Relaxed structures: Na2TiO3

In Na2TiO3, every Ti atom was replaced by Zr, Sn or Hf. Each began in the structure of Na2TiO3, and the atoms and the lattice relaxed within its symmetry.

Na2TiO3 (C2/c), relaxed in r2SCAN:
{"group": "C2/c", "cell": {"a": 9.891, "b": 6.443, "c": 5.531, "beta": 115.63}, "sites": [["Na", "8f", 0.1651, 0.0827, 0.0638], ["O", "4e", 0, 0.1414, 0.25], ["O", "8f", 0.1365, 0.4483, 0.065], ["Ti", "4e", 0, 0.4161, 0.25]]}

Na2TiO3 (C2/c), relaxed in r2SCAN+D3(BJ):
{"group": "C2/c", "cell": {"a": 9.838, "b": 6.4, "c": 5.511, "beta": 115.76}, "sites": [["Na", "8f", 0.165, 0.083, 0.0631], ["O", "4e", 0, 0.1396, 0.25], ["O", "8f", 0.1372, 0.4478, 0.066], ["Ti", "4e", 0, 0.4157, 0.25]]}

Na2ZrO3 (C2/c), relaxed in r2SCAN:
{"group": "C2/c", "cell": {"a": 10.097, "b": 6.655, "c": 5.921, "beta": 115.94}, "sites": [["Na", "8f", 0.1629, 0.0784, 0.0644], ["O", "4e", 0, 0.1218, 0.25], ["O", "8f", 0.1423, 0.4451, 0.0711], ["Zr", "4e", 0, 0.4104, 0.25]]}

Na2ZrO3 (C2/c), relaxed in PBEsol:
{"group": "C2/c", "cell": {"a": 10.101, "b": 6.661, "c": 5.902, "beta": 115.78}, "sites": [["Na", "8f", 0.1628, 0.0781, 0.0643], ["O", "4e", 0, 0.123, 0.25], ["O", "8f", 0.1417, 0.4458, 0.0711], ["Zr", "4e", 0, 0.4111, 0.25]]}

Na2ZrO3 (C2/c), relaxed in r2SCAN+D3(BJ):
{"group": "C2/c", "cell": {"a": 10.046, "b": 6.602, "c": 5.907, "beta": 116.06}, "sites": [["Na", "8f", 0.163, 0.0789, 0.0643], ["O", "4e", 0, 0.1197, 0.25], ["O", "8f", 0.1431, 0.4446, 0.0719], ["Zr", "4e", 0, 0.41, 0.25]]}

Na2SnO3 (C2/c), relaxed in r2SCAN:
{"group": "C2/c", "cell": {"a": 10.035, "b": 6.811, "c": 5.749, "beta": 116.97}, "sites": [["Na", "8f", 0.1611, 0.0825, 0.0626], ["O", "4e", 0, 0.1247, 0.25], ["O", "8f", 0.1411, 0.4368, 0.0669], ["Sn", "4e", 0, 0.4087, 0.25]]}

Na2SnO3 (C2/c), relaxed in PBEsol:
{"group": "C2/c", "cell": {"a": 10.084, "b": 6.817, "c": 5.765, "beta": 116.83}, "sites": [["Na", "8f", 0.1611, 0.082, 0.0634], ["O", "4e", 0, 0.1243, 0.25], ["O", "8f", 0.1413, 0.437, 0.0671], ["Sn", "4e", 0, 0.409, 0.25]]}

Na2SnO3 (C2/c), relaxed in r2SCAN+D3(BJ):
{"group": "C2/c", "cell": {"a": 9.977, "b": 6.783, "c": 5.727, "beta": 117.25}, "sites": [["Na", "8f", 0.1611, 0.0834, 0.0622], ["O", "4e", 0, 0.1235, 0.25], ["O", "8f", 0.142, 0.4358, 0.0678], ["Sn", "4e", 0, 0.408, 0.25]]}

Na2HfO3 (C2/c), relaxed in PBEsol:
{"group": "C2/c", "cell": {"a": 10.077, "b": 6.646, "c": 5.852, "beta": 115.43}, "sites": [["Hf", "4e", 0, 0.4123, 0.25], ["Na", "8f", 0.1624, 0.0776, 0.0632], ["O", "4e", 0, 0.1245, 0.25], ["O", "8f", 0.1413, 0.4476, 0.0716]]}

Na2HfO3 (C2/c), relaxed in r2SCAN+D3(BJ):
{"group": "C2/c", "cell": {"a": 10.018, "b": 6.583, "c": 5.851, "beta": 115.69}, "sites": [["Hf", "4e", 0, 0.4115, 0.25], ["Na", "8f", 0.1627, 0.0784, 0.0632], ["O", "4e", 0, 0.1217, 0.25], ["O", "8f", 0.1425, 0.4464, 0.0723]]}

Na2ZrO3 (C2/c), held on the lattice of Na2TiO3, relaxed in r2SCAN:
{"group": "C2/c", "cell": {"a": 9.891, "b": 6.444, "c": 5.531, "beta": 115.64}, "sites": [["Na", "8f", 0.1664, 0.0837, 0.0633], ["O", "4e", 0, 0.1049, 0.25], ["O", "8f", 0.1461, 0.4411, 0.0731], ["Zr", "4e", 0, 0.3991, 0.25]]}

Na2ZrO3 (C2/c), held on the lattice of Na2TiO3, relaxed in PBEsol:
{"group": "C2/c", "cell": {"a": 9.904, "b": 6.452, "c": 5.518, "beta": 115.51}, "sites": [["Na", "8f", 0.1662, 0.0837, 0.0627], ["O", "4e", 0, 0.106, 0.25], ["O", "8f", 0.1456, 0.442, 0.0732], ["Zr", "4e", 0, 0.3999, 0.25]]}

Na2ZrO3 (C2/c), held on the lattice of Na2TiO3, relaxed in r2SCAN+D3(BJ):
{"group": "C2/c", "cell": {"a": 9.838, "b": 6.4, "c": 5.512, "beta": 115.76}, "sites": [["Na", "8f", 0.1667, 0.0842, 0.0637], ["O", "4e", 0, 0.1028, 0.25], ["O", "8f", 0.147, 0.4407, 0.0738], ["Zr", "4e", 0, 0.3985, 0.25]]}
